Relaxed structures: P4/mmm MnIr(112) on Pmmn CuTe(001)

3 cells of MnIr(112) on 5 of CuTe(001), with [1-10] along [010]; the film is strained by +3.3% and +0.9% in the plane and −2.3% along its normal. The learned potential PET-MAD placed the film on the substrate, for up to three pairs of terminations. DFT then relaxed up to 6 Å on each side of the interface, with the rest of the substrate held and the rest of the film rigid, and the same atoms of each slab alone.

The interface (20 Cu, 27 Ir, 27 Mn and 20 Te atoms), relaxed in r2SCAN+rVV10:
94
Lattice="0 3.9844 0 -15.9743 0 0 0 0 36" pbc="T T F"
Te -14.379 3.971 6.57
Te -11.184 3.971 6.57
Te -7.989 3.971 6.57
Te -4.795 3.971 6.57
Te -1.6 3.971 6.57
Cu -14.375 1.978 8.233
Cu -11.181 1.978 8.233
Cu -7.986 1.978 8.233
Cu -4.791 1.978 8.233
Cu -1.596 1.978 8.233
Cu -15.969 3.976 8.752
Cu -12.774 3.976 8.752
Cu -9.579 3.976 8.752
Cu -6.384 3.976 8.752
Cu -3.189 3.976 8.752
Te -12.782 1.985 10.405
Te -9.587 1.985 10.405
Te -6.392 1.985 10.405
Te -3.198 1.985 10.405
Te -0.003 1.985 10.405
Te -8.015 3.979 13.299
Te -4.768 3.979 13.452
Te -14.388 3.981 13.561
Te -11.184 3.978 13.56
Te -1.549 3.978 13.786
Cu -7.864 1.988 14.928
Cu -5.059 1.987 15.084
Cu -14.18 1.988 15.176
Cu -11.235 1.987 15.173
Cu -1.511 1.986 15.384
Cu -9.393 3.98 15.476
Cu -6.496 3.98 15.493
Cu -3.444 3.981 15.619
Cu -12.815 3.98 15.706
Cu -15.708 3.98 15.802
Te -9.46 1.988 17.145
Te -3.343 1.989 17.301
Te -6.436 1.988 17.464
Te -12.562 1.988 17.574
Te -0.113 1.988 17.658
Mn -9.297 3.981 19.131
Mn -14.595 3.981 19.196
Ir -12.01 3.981 19.239
Ir -6.656 3.981 19.199
Mn -3.95 3.981 19.172
Ir -1.252 3.981 19.229
Ir -13.384 1.989 20.543
Mn -10.732 1.989 20.472
Ir -8.059 1.989 20.486
Mn -5.4 1.989 20.489
Ir -2.7 1.989 20.459
Mn -0.072 1.989 20.535
Ir -14.838 3.981 21.806
Mn -12.172 3.981 21.808
Ir -9.52 3.981 21.759
Mn -6.857 3.981 21.78
Ir -4.196 3.981 21.773
Mn -1.53 3.981 21.799
Mn -2.969 1.989 23.043
Mn -13.609 1.989 23.08
Ir -10.942 1.989 23.088
Mn -8.289 1.989 23.053
Ir -5.633 1.989 23.087
Ir -0.302 1.989 23.104
Mn -15.053 3.981 24.394
Ir -12.39 3.981 24.394
Mn -9.728 3.981 24.394
Ir -7.065 3.981 24.394
Mn -4.403 3.981 24.394
Ir -1.741 3.981 24.394
Ir -13.814 1.989 25.679
Mn -11.152 1.989 25.679
Ir -8.489 1.989 25.679
Mn -5.827 1.989 25.679
Ir -3.165 1.989 25.679
Mn -0.502 1.989 25.679
Ir -15.238 3.981 26.965
Mn -12.576 3.981 26.965
Ir -9.913 3.981 26.965
Mn -7.251 3.981 26.965
Ir -4.589 3.981 26.965
Mn -1.926 3.981 26.965
Mn -14 1.989 28.25
Ir -11.337 1.989 28.25
Mn -8.675 1.989 28.25
Ir -6.013 1.989 28.25
Mn -3.35 1.989 28.25
Ir -0.688 1.989 28.25
Mn -15.424 3.981 29.536
Ir -12.761 3.981 29.536
Mn -10.099 3.981 29.536
Ir -7.437 3.981 29.536
Mn -4.774 3.981 29.536
Ir -2.112 3.981 29.536

The strained slab of P4/mmm MnIr(112) alone (27 Ir and 27 Mn atoms), relaxed in r2SCAN+rVV10:
54
Lattice="0 3.9844 0 -15.9743 0 0 0 0 24" pbc="T T F"
Mn -14.595 0.001 6.798
Mn -9.27 0.001 6.798
Mn -3.945 0.001 6.798
Ir -11.955 0.001 6.97
Ir -6.63 0.001 6.97
Ir -1.306 0.001 6.97
Ir -13.348 1.993 8.043
Ir -8.023 1.993 8.043
Ir -2.698 1.993 8.043
Mn -10.682 1.993 8.083
Mn -5.357 1.993 8.083
Mn -0.032 1.993 8.083
Ir -14.819 0.001 9.404
Mn -12.149 0.001 9.421
Ir -9.494 0.001 9.404
Mn -6.824 0.001 9.421
Ir -4.169 0.001 9.404
Mn -1.5 0.001 9.421
Mn -13.58 1.993 10.664
Ir -10.908 1.993 10.708
Mn -8.255 1.993 10.664
Ir -5.583 1.993 10.708
Mn -2.93 1.993 10.664
Ir -0.259 1.993 10.708
Mn -15.013 0.001 12
Ir -12.351 0.001 12
Mn -9.688 0.001 12
Ir -7.026 0.001 12
Mn -4.363 0.001 12
Ir -1.701 0.001 12
Ir -13.775 1.993 13.285
Mn -11.112 1.993 13.285
Ir -8.45 1.993 13.285
Mn -5.787 1.993 13.285
Ir -3.125 1.993 13.285
Mn -0.463 1.993 13.285
Ir -15.199 0.001 14.571
Mn -12.536 0.001 14.571
Ir -9.874 0.001 14.571
Mn -7.212 0.001 14.571
Ir -4.549 0.001 14.571
Mn -1.887 0.001 14.571
Mn -13.96 1.993 15.856
Ir -11.298 1.993 15.856
Mn -8.636 1.993 15.856
Ir -5.973 1.993 15.856
Mn -3.311 1.993 15.856
Ir -0.648 1.993 15.856
Mn -15.384 0.001 17.142
Ir -12.722 0.001 17.142
Mn -10.06 0.001 17.142
Ir -7.397 0.001 17.142
Mn -4.735 0.001 17.142
Ir -2.072 0.001 17.142
